Relaxed structures: I-42d CuInS2(103) on I-42d CuGaS2(103)

1 cell of CuInS2(103) on 1 of CuGaS2(103), with [010] along [010]; the film is strained by −3.5% and −4.2% in the plane and +3.8% along its normal. The learned potential PET-MAD placed the film on the substrate, for up to three pairs of terminations. DFT then relaxed up to 6 Å on each side of the interface, with the rest of the substrate held and the rest of the film rigid, and the same atoms of each slab alone.

The interface (32 Cu, 16 Ga, 16 In and 64 S atoms), relaxed in r2SCAN+rVV10:
128
Lattice="5.3055 0 0 -2.6528 9.5236 0 0 0 64" pbc="T T F"
S -1.63 8.848 7.78
Cu 2.532 0.661 8.406
S -1.418 5.256 8.398
Cu -0.427 7.234 8.8
Ga -0.41 3.707 9.484
S 4.034 1.616 9.566
Ga 2.722 9.225 9.756
S 1.332 7.414 10.187
Cu 2.847 5.596 10.393
S 1.325 3.845 10.924
Cu 2.58 1.969 11.325
S 1.306 0.111 11.672
Ga 0.02 7.828 12.01
S -1.345 6.007 12.372
Ga 0.003 4.203 12.777
S 3.979 2.358 13.12
Cu 0 0.533 13.486
S 1.329 8.23 13.85
Cu 2.653 6.403 14.214
S 1.326 4.579 14.58
Ga 2.653 2.75 14.943
S 1.324 0.923 15.307
Ga 0 8.62 15.671
S -1.326 6.791 16.034
Cu 0 4.967 16.4
S 3.982 3.14 16.764
Cu 0 1.313 17.128
S 1.326 9.012 17.494
Ga 2.653 7.183 17.857
S 1.324 5.357 18.221
Ga 2.653 3.53 18.585
S 1.326 1.701 18.948
Cu 0 9.4 19.314
S -1.324 7.573 19.678
Cu 0 5.747 20.043
S 3.979 3.922 20.408
Ga 0 2.093 20.771
S 3.977 0.267 21.135
Ga 2.653 7.963 21.5
S 1.326 6.135 21.863
Cu 2.653 4.31 22.228
S 1.329 2.483 22.593
Cu 2.653 0.657 22.957
S -1.326 8.356 23.322
Ga 0 6.527 23.685
S 3.977 4.7 24.05
Ga 0 2.873 24.414
S 3.979 1.045 24.777
Cu 2.647 8.737 25.136
S 1.33 6.916 25.504
Cu 2.643 5.088 25.863
S 1.328 3.265 26.235
Ga 2.658 1.439 26.602
S -1.32 9.131 26.943
Ga 0.002 7.303 27.327
S -1.324 5.47 27.672
Cu 0.004 3.651 28.047
S 3.984 1.835 28.431
Cu 5.293 0.001 28.739
S 1.349 7.689 29.142
Ga 2.657 5.846 29.496
S 1.307 4.035 29.881
Ga 2.635 2.214 30.246
S 1.359 0.352 30.53
Cu 0.024 8.064 30.94
S -1.283 6.231 31.282
Cu -0.029 4.376 31.683
S 3.842 2.663 32.136
In -0.026 0.713 32.541
S 1.094 8.353 32.933
In 2.618 6.462 33.296
S 1.186 4.504 33.622
Cu 2.655 2.821 34.078
S 1.411 0.969 34.522
Cu -0.01 8.626 34.897
S -1.439 6.926 35.377
In -0.031 4.952 35.721
S 3.724 3.082 36.081
In -0.04 1.211 36.493
S 1.213 8.744 36.81
Cu 2.662 7.066 37.295
S 1.415 5.217 37.691
Cu 2.66 3.364 38.075
S 1.216 1.683 38.569
In -0.012 9.249 38.898
S -1.575 7.398 39.281
In -0.014 5.545 39.671
S 3.866 3.589 39.996
Cu 0.009 1.911 40.482
S 4.068 0.062 40.878
Cu 2.66 7.732 41.262
S 1.216 6.052 41.756
In 2.641 4.094 42.085
S 1.077 2.243 42.468
In 2.639 0.391 42.858
S -1.439 7.958 43.183
Cu 0.009 6.28 43.669
S 4.068 4.431 44.065
Cu 0.007 2.578 44.449
S 3.869 0.897 44.942
In 2.641 8.463 45.271
S 1.077 6.612 45.655
In 2.639 4.76 46.045
S 1.213 2.803 46.37
Cu 2.662 1.126 46.855
S -1.237 8.8 47.252
Cu 0.007 6.947 47.635
S -1.436 5.266 48.129
In -0.012 3.309 48.458
S 3.73 1.457 48.842
In 2.639 9.128 49.232
S 1.213 7.172 49.557
Cu 2.662 5.495 50.042
S 1.415 3.645 50.438
Cu 2.626 1.758 50.811
S 1.211 0.047 51.353
In 0.022 7.623 51.646
S -1.611 5.811 52.035
In -0.052 3.979 52.429
S 4 1.845 52.644
Cu 0.136 0.198 53.408
S 1.408 7.859 53.661
Cu 2.785 6.001 54.164
In 2.261 2.176 54.291
S 1.193 4.303 54.503
In -0.461 7.758 55.274
S 1.098 0.453 55.473
S -1.641 6.021 56.22

The strained slab of I-42d CuInS2(103) alone (16 Cu, 16 In and 32 S atoms), relaxed in r2SCAN+rVV10:
64
Lattice="5.3055 0 0 -2.6528 9.5236 0 0 0 38.4" pbc="T T F"
S -1.634 6.106 6.521
S 3.666 2.635 7.417
Cu -0.192 7.353 7.394
Cu -0.515 4.577 7.727
In 4.891 0.982 8.518
S 1.162 8.299 8.72
In 2.749 6.365 8.783
S 1.18 4.467 9.209
Cu 2.805 2.795 9.516
S 1.415 0.977 10.132
Cu -0.1 8.589 10.602
S -1.478 6.852 11.003
In 0.004 4.934 11.322
S 3.708 3.071 11.661
In -0.037 1.22 12.135
S 1.213 8.744 12.44
Cu 2.662 7.066 12.925
S 1.415 5.217 13.321
Cu 2.66 3.364 13.705
S 1.216 1.683 14.199
In -0.012 9.249 14.528
S -1.575 7.398 14.911
In -0.014 5.545 15.301
S 3.866 3.589 15.626
Cu 0.009 1.911 16.112
S 4.068 0.062 16.508
Cu 2.66 7.732 16.892
S 1.216 6.052 17.386
In 2.641 4.094 17.715
S 1.077 2.243 18.098
In 2.639 0.391 18.488
S -1.439 7.958 18.813
Cu 0.009 6.28 19.299
S 4.068 4.431 19.695
Cu 0.007 2.578 20.079
S 3.869 0.897 20.572
In 2.641 8.463 20.901
S 1.077 6.612 21.285
In 2.639 4.76 21.675
S 1.213 2.803 22
Cu 2.662 1.126 22.485
S -1.237 8.8 22.881
Cu 0.007 6.947 23.265
S -1.436 5.266 23.759
In -0.012 3.309 24.088
S 3.73 1.457 24.471
In 2.639 9.128 24.862
S 1.213 7.172 25.187
Cu 2.662 5.495 25.672
S 1.415 3.645 26.068
Cu 2.626 1.758 26.441
S 1.211 0.047 26.983
In 0.022 7.623 27.276
S -1.611 5.811 27.665
In -0.052 3.979 28.059
S 4 1.845 28.274
Cu 0.136 0.198 29.038
S 1.408 7.859 29.291
Cu 2.785 6.001 29.794
In 2.261 2.176 29.92
S 1.193 4.303 30.133
In -0.461 7.758 30.904
S 1.098 0.453 31.103
S -1.641 6.021 31.85

The interface (32 Cu, 16 Ga, 16 In and 64 S atoms), relaxed in r2SCAN+rVV10:
128
Lattice="5.3055 0 0 -2.6528 9.5236 0 0 0 64" pbc="T T F"
S 3.842 0.803 7.622
S 1.322 6.67 8.441
Ga 2.185 8.774 8.636
S 1.344 3.039 9.347
Ga 2.302 5.022 9.543
Cu 2.83 1.152 9.588
S -1.349 8.917 10.073
Cu 0.097 7.101 10.347
S -1.229 5.278 10.866
Ga 0.002 3.321 11.147
S 3.947 1.549 11.554
Ga 2.679 9.28 11.925
S 1.323 7.458 12.267
Cu 2.633 5.607 12.62
S 1.314 3.783 13.003
Cu 2.653 1.97 13.378
S 1.326 0.145 13.744
Ga 0 7.84 14.107
S -1.329 6.013 14.471
Ga 0 4.187 14.835
S 3.979 2.358 15.198
Cu 0 0.533 15.564
S 1.329 8.23 15.928
Cu 2.653 6.403 16.293
S 1.326 4.579 16.658
Ga 2.653 2.75 17.021
S 1.324 0.923 17.385
Ga 0 8.62 17.75
S -1.326 6.791 18.113
Cu 0 4.967 18.478
S 3.982 3.14 18.842
Cu 0 1.313 19.207
S 1.326 9.012 19.572
Ga 2.653 7.183 19.935
S 1.324 5.357 20.3
Ga 2.653 3.53 20.664
S 1.326 1.701 21.027
Cu 0 9.4 21.392
S -1.324 7.573 21.757
Cu 0 5.747 22.121
S 3.979 3.922 22.487
Ga 0 2.093 22.849
S 3.977 0.267 23.214
Ga 2.653 7.963 23.578
S 1.326 6.135 23.941
Cu 2.653 4.31 24.307
S 1.329 2.483 24.671
Cu 2.653 0.657 25.035
S -1.322 8.355 25.398
Ga 0.007 6.529 25.768
S 3.989 4.695 26.112
Ga 0.006 2.87 26.496
S 3.986 1.036 26.843
Cu 2.66 8.74 27.212
S 1.333 6.925 27.596
Cu 2.642 5.086 27.908
S 1.352 3.254 28.312
Ga 2.66 1.409 28.666
S -1.343 9.122 29.048
Ga -0.016 7.301 29.411
S -1.29 5.438 29.697
Cu 0.022 3.624 30.111
S 4.024 1.792 30.452
Cu 2.627 9.46 30.85
S 1.19 7.749 31.302
In 2.627 5.798 31.704
S 1.097 3.912 32.102
In 2.621 2.021 32.467
S 1.185 0.065 32.792
Cu 0.003 7.907 33.242
S -1.236 6.052 33.682
Cu -0.006 4.184 34.067
S 3.87 2.483 34.55
In -0.026 0.511 34.894
S 1.069 8.163 35.245
In 2.619 6.3 35.651
S 1.219 4.314 35.977
Cu 2.656 2.615 36.464
S 1.423 0.755 36.866
Cu 0.005 8.395 37.243
S -1.439 6.715 37.737
In -0.014 4.757 38.066
S 3.728 2.906 38.449
In -0.016 1.054 38.84
S 1.211 8.621 39.164
Cu 2.66 6.943 39.65
S 1.413 5.094 40.046
Cu 2.658 3.241 40.43
S 1.214 1.561 40.924
In -0.014 9.126 41.253
S -1.578 7.275 41.636
In -0.016 5.423 42.026
S 3.864 3.466 42.351
Cu 0.007 1.789 42.837
S 1.413 9.463 43.233
Cu 2.658 7.61 43.617
S 1.214 5.929 44.11
In 2.639 3.972 44.44
S 1.075 2.12 44.823
In 2.637 0.268 45.213
S -1.442 7.835 45.538
Cu 0.007 6.158 46.023
S 4.066 4.308 46.42
Cu 0.005 2.455 46.803
S 3.867 0.775 47.297
In 2.639 8.341 47.626
S 1.075 6.489 48.01
In 2.637 4.637 48.4
S 1.211 2.681 48.725
Cu 2.66 1.003 49.21
S -1.239 8.677 49.606
Cu 0.005 6.824 49.99
S 3.867 5.144 50.484
In -0.014 3.186 50.813
S 3.727 1.319 51.249
In 2.65 8.97 51.594
S 1.167 7.054 51.923
Cu 2.534 5.31 52.311
S 1.435 3.389 52.809
Cu 2.832 1.581 53.39
S -1.463 9.438 53.697
In 0.078 7.531 54.137
S -1.485 5.585 54.183
In -0.418 3.388 54.398
Cu 2.163 9.319 55.186
S 3.675 1.727 55.501
Cu 2.492 6.564 55.512
S 1.024 7.789 56.378

The strained slab of I-42d CuInS2(103) alone (16 Cu, 16 In and 32 S atoms), relaxed in r2SCAN+rVV10:
64
Lattice="5.3055 0 0 -2.6528 9.5236 0 0 0 38.4" pbc="T T F"
S 1.004 7.88 6.532
S 1.082 3.918 7.285
In 2.174 6.148 7.494
S 1.183 0.059 8.277
In 2.248 2.197 8.461
Cu 0.125 7.917 8.586
S -1.256 6.035 9.093
Cu 0.107 4.172 9.335
S 3.987 2.517 10.11
In -0.065 0.381 10.352
S 1.03 8.069 10.725
In 2.674 6.262 11.121
S 1.196 4.323 11.409
Cu 2.636 2.626 11.953
S 1.403 0.748 12.325
Cu 0.005 8.395 12.723
S -1.439 6.715 13.216
In -0.014 4.757 13.545
S 3.728 2.906 13.929
In -0.016 1.054 14.319
S 1.211 8.621 14.644
Cu 2.66 6.943 15.129
S 1.413 5.094 15.525
Cu 2.658 3.241 15.909
S 1.214 1.561 16.403
In -0.014 9.126 16.732
S -1.578 7.275 17.116
In -0.016 5.423 17.506
S 3.864 3.466 17.831
Cu 0.007 1.789 18.316
S 1.413 9.463 18.712
Cu 2.658 7.61 19.096
S 1.214 5.929 19.59
In 2.639 3.972 19.919
S 1.075 2.12 20.302
In 2.637 0.268 20.692
S -1.442 7.835 21.017
Cu 0.007 6.158 21.503
S 4.066 4.308 21.899
Cu 0.005 2.455 22.283
S 3.867 0.775 22.777
In 2.639 8.341 23.106
S 1.075 6.489 23.489
In 2.637 4.637 23.879
S 1.211 2.681 24.204
Cu 2.66 1.003 24.69
S -1.239 8.677 25.086
Cu 0.005 6.824 25.47
S 3.867 5.144 25.963
In -0.014 3.186 26.292
S 3.727 1.319 26.728
In 2.65 8.97 27.073
S 1.167 7.054 27.403
Cu 2.534 5.31 27.79
S 1.435 3.389 28.289
Cu 2.832 1.581 28.87
S -1.463 9.438 29.176
In 0.078 7.531 29.616
S -1.485 5.585 29.662
In -0.418 3.388 29.878
Cu 2.163 9.319 30.665
S 3.675 1.727 30.98
Cu 2.492 6.564 30.991
S 1.024 7.789 31.858

The interface (32 Cu, 16 Ga, 16 In and 64 S atoms), relaxed in r2SCAN+rVV10:
128
Lattice="5.3055 0 0 -2.6528 9.5236 0 0 0 64" pbc="T T F"
S -1.63 8.848 7.68
Cu 2.532 0.661 8.306
S -1.418 5.256 8.297
Cu -0.427 7.234 8.7
Ga -0.41 3.707 9.383
S 4.034 1.616 9.466
Ga 2.722 9.225 9.656
S 1.332 7.414 10.087
Cu 2.847 5.596 10.293
S 1.325 3.845 10.824
Cu 2.58 1.969 11.224
S 1.306 0.111 11.572
Ga 0.02 7.828 11.909
S -1.345 6.007 12.272
Ga 0.003 4.203 12.677
S 3.979 2.358 13.02
Cu 0 0.533 13.385
S 1.329 8.23 13.749
Cu 2.653 6.403 14.114
S 1.326 4.579 14.479
Ga 2.653 2.75 14.842
S 1.324 0.923 15.207
Ga 0 8.62 15.571
S -1.326 6.791 15.934
Cu 0 4.967 16.299
S 3.982 3.14 16.664
Cu 0 1.313 17.028
S 1.326 9.012 17.394
Ga 2.653 7.183 17.757
S 1.324 5.357 18.121
Ga 2.653 3.53 18.485
S 1.326 1.701 18.848
Cu 0 9.4 19.214
S -1.324 7.573 19.578
Cu 0 5.747 19.942
S 3.979 3.922 20.308
Ga 0 2.093 20.671
S 3.977 0.267 21.035
Ga 2.653 7.963 21.399
S 1.326 6.135 21.762
Cu 2.653 4.31 22.128
S 1.329 2.483 22.492
Cu 2.653 0.657 22.856
S -1.326 8.356 23.222
Ga 0 6.527 23.585
S 3.977 4.7 23.949
Ga 0 2.873 24.314
S 3.979 1.045 24.677
Cu 2.651 8.742 25.037
S 1.332 6.916 25.401
Cu 2.648 5.092 25.764
S 1.333 3.26 26.134
Ga 2.647 1.417 26.498
S -1.326 9.117 26.852
Ga 0.041 7.313 27.251
S -1.321 5.484 27.571
Cu -0.028 3.648 27.922
S 3.992 1.814 28.324
Cu 2.633 9.469 28.678
S 1.27 7.692 29.106
Ga 2.702 5.987 29.389
S 1.389 4.029 29.684
Ga 2.611 2.1 30.115
S 1.406 0.264 30.427
S -1.456 6.467 31.274
In -0.051 4.562 31.684
S 3.824 2.527 32.056
In 0.05 0.517 32.435
S 1.115 8.232 32.702
Cu 2.613 6.594 33.187
S 1.412 4.689 33.636
Cu 2.618 2.802 33.983
S 1.208 1.118 34.528
In 0.019 8.679 34.829
S -1.584 6.834 35.193
In -0.048 4.969 35.608
S 3.85 2.985 35.904
Cu -0.023 1.3 36.428
S 1.421 8.951 36.829
Cu 2.652 7.073 37.194
S 1.208 5.393 37.688
In 2.633 3.435 38.017
S 1.069 1.583 38.4
In -0.022 9.255 38.79
S -1.447 7.298 39.115
Cu 0.001 5.621 39.601
S 4.06 3.771 39.997
Cu -0.001 1.918 40.381
S 3.861 0.238 40.874
In 2.633 7.804 41.203
S 1.07 5.952 41.587
In 2.631 4.1 41.977
S 1.206 2.144 42.302
Cu 2.654 0.466 42.787
S -1.245 8.14 43.184
Cu -0.001 6.287 43.568
S 3.861 4.607 44.061
In -0.02 2.649 44.39
S 3.722 0.798 44.774
In 2.631 8.469 45.164
S 1.205 6.513 45.489
Cu 2.654 4.835 45.974
S 1.408 2.986 46.37
Cu 2.652 1.132 46.754
S -1.444 8.976 47.248
In -0.02 7.018 47.577
S 3.722 5.167 47.96
In -0.022 3.314 48.35
S 3.858 1.358 48.675
Cu 2.654 9.204 49.161
S 1.408 7.354 49.557
Cu 2.652 5.501 49.941
S 1.208 3.821 50.435
In 2.633 1.863 50.764
S -1.585 9.52 51.2
In -0.008 7.648 51.544
S -1.491 5.731 51.874
Cu -0.124 3.988 52.262
S 4.082 2.066 52.76
Cu 0.174 0.259 53.341
S 1.184 8.116 53.647
S 1.162 4.262 54.133
In 2.725 6.209 54.088
In 2.229 2.065 54.349
Cu -0.496 7.997 55.136
S 1.017 0.404 55.452
Cu -0.166 5.242 55.463
S -1.635 6.466 56.329
